Relaxed point defects in PbS (Cmcm)

Each is one defect in a periodic cell, named by the atoms that it adds and removes. Nearby atoms may have rearranged, and its site needn't be the most stable one. Unless it was free, the lattice is the bulk crystal's, which may come from another functional.

One interstitial H atom (HPb24S24, charge +1), loosely relaxed in r2SCAN+rVV10:
49
Lattice="0 -11.7337 0 -6.1959 -5.8668 8.5163 -6.1959 -5.8668 -8.5163" pbc="T T T"
Pb -6.3 -15.984 -7.466
S -6.158 -13.306 -7.428
S -6.143 -10.033 -5.397
S -8.259 -15.869 -5.338
Pb -8.274 -13.184 -5.323
Pb -6.254 -7.368 -5.3
S -4.136 -4.219 -5.277
Pb -4.136 -13.3 -5.225
S -8.251 -19.288 -3.201
Pb -6.2 -16.098 -3.18
S -6.219 -13.411 -3.155
Pb -8.276 -10.242 -3.227
Pb -4.144 -10.21 -3.231
S -4.139 -7.529 -3.163
Pb -10.313 -19.195 -1.193
Pb -8.234 -13.195 -1.094
S -10.339 -10.103 -1.122
S -6.214 -10.007 -1.063
S -2.07 -9.992 -1.063
Pb -6.176 -7.324 -1.065
Pb -2.097 -7.313 -1.078
S -4.142 -4.145 -1.077
S -8.335 -15.868 -1.02
Pb -4.14 -13.194 -1.042
Pb -10.392 -16.554 0.974
S -8.295 -19.196 1.097
Pb -6.235 -16.072 1.057
S -6.207 -13.386 1.082
S -2.069 -13.384 1.076
S -10.325 -13.341 1.112
Pb -4.138 -10.201 1.066
Pb -8.167 -10.137 1.064
S -4.133 -7.516 1.078
Pb -2.093 -4.336 1.058
H -10.347 -11.978 1.158
S -8.339 -15.895 3.129
Pb -8.221 -13.231 3.229
Pb -4.143 -13.194 3.164
S -6.209 -9.997 3.183
Pb -6.192 -7.315 3.193
S -4.143 -4.146 3.188
Pb -6.225 -16.109 5.288
S -6.204 -13.423 5.325
Pb -8.281 -10.233 5.327
Pb -4.136 -10.195 5.334
S -4.13 -7.519 5.329
S -8.247 -19.279 5.368
Pb -6.237 -7.33 7.413
S -6.148 -10.002 7.491

One interstitial H atom (HPb24S24, charge -1), loosely relaxed in r2SCAN+rVV10:
49
Lattice="0 -11.7337 0 -6.1959 -5.8668 8.5163 -6.1959 -5.8668 -8.5163" pbc="T T T"
Pb -6.138 -16.139 -7.449
S -6.171 -13.441 -7.397
H -4.089 -11.525 -5.504
S -4.087 -4.685 -5.412
S -8.253 -15.898 -5.32
Pb -8.23 -13.217 -5.302
S -6.279 -9.922 -5.318
Pb -6.097 -7.245 -5.271
Pb -4.117 -13.535 -5.234
Pb -4.091 -10.321 -3.383
S -6.207 -13.396 -3.16
Pb -8.218 -10.214 -3.171
S -4.101 -7.588 -3.196
S -8.264 -19.26 -3.125
Pb -6.209 -16.09 -3.125
S -8.21 -15.95 -1.071
S -6.161 -10.053 -1.103
S -2.049 -10.048 -1.098
S -4.116 -4.138 -1.081
Pb -10.294 -19.074 -1.027
Pb -8.266 -13.269 -1.009
Pb -4.119 -13.174 -1.022
S -10.297 -10.029 -1.035
Pb -6.171 -7.396 -1.045
Pb -2.033 -7.385 -1.044
S -8.238 -19.295 1.135
Pb -6.157 -16.074 1.097
S -6.135 -13.395 1.065
S -2.071 -13.377 1.063
Pb -8.255 -10.271 1.061
Pb -4.101 -10.211 1.055
S -4.102 -7.537 1.085
Pb -2.047 -4.319 1.093
Pb -10.325 -16.236 1.234
S -10.294 -13.464 1.15
S -8.131 -15.785 3.206
Pb -4.097 -13.205 3.219
Pb -8.287 -13.104 3.231
S -6.16 -10.032 3.199
Pb -6.201 -7.355 3.217
S -4.105 -4.146 3.199
S -8.206 -19.279 5.349
Pb -6.181 -16.053 5.338
Pb -4.124 -10.23 5.341
S -6.13 -13.372 5.395
Pb -8.228 -10.232 5.374
S -4.102 -7.552 5.367
S -6.202 -10.061 7.448
Pb -6.141 -7.39 7.501

One interstitial H atom (HPb24S24, atomic moments summing to 0.5 μB), loosely relaxed in r2SCAN+rVV10:
49
Lattice="0 -11.7337 0 -6.1959 -5.8668 8.5163 -6.1959 -5.8668 -8.5163" pbc="T T T"
Pb -6.284 -16.078 -7.47
S -6.219 -13.409 -7.449
S -6.188 -10.027 -5.378
S -4.137 -4.212 -5.399
S -8.287 -15.895 -5.333
Pb -8.268 -13.21 -5.339
Pb -4.133 -13.219 -5.342
Pb -6.265 -7.35 -5.277
S -8.267 -19.275 -3.172
Pb -6.198 -16.082 -3.205
S -6.214 -13.392 -3.182
Pb -8.298 -10.227 -3.212
Pb -4.152 -10.224 -3.231
S -4.136 -7.54 -3.194
Pb -10.326 -19.105 -1.055
S -8.268 -15.877 -1.07
Pb -8.224 -13.202 -1.104
Pb -4.137 -13.208 -1.077
S -10.338 -10.043 -1.089
S -6.188 -10.032 -1.112
S -2.101 -10.024 -1.103
Pb -6.182 -7.345 -1.069
Pb -2.082 -7.341 -1.067
S -4.137 -4.157 -1.1
Pb -6.222 -16.072 1.036
Pb -8.201 -10.19 1.045
Pb -2.065 -4.336 1.04
S -8.249 -19.247 1.073
Pb -10.337 -16.354 1.113
S -6.187 -13.387 1.074
S -2.087 -13.388 1.077
S -10.335 -13.335 1.138
Pb -4.146 -10.223 1.051
S -4.138 -7.539 1.073
H -10.357 -11.961 1.409
S -8.282 -15.878 3.144
Pb -8.227 -13.204 3.228
Pb -4.145 -13.199 3.182
S -6.192 -10.019 3.184
Pb -6.192 -7.338 3.187
S -4.146 -4.147 3.187
S -8.259 -19.275 5.328
Pb -6.205 -16.085 5.308
S -6.203 -13.404 5.348
Pb -8.276 -10.228 5.306
S -4.135 -7.527 5.34
Pb -4.14 -10.207 5.353
Pb -6.245 -7.331 7.404
S -6.207 -9.997 7.462
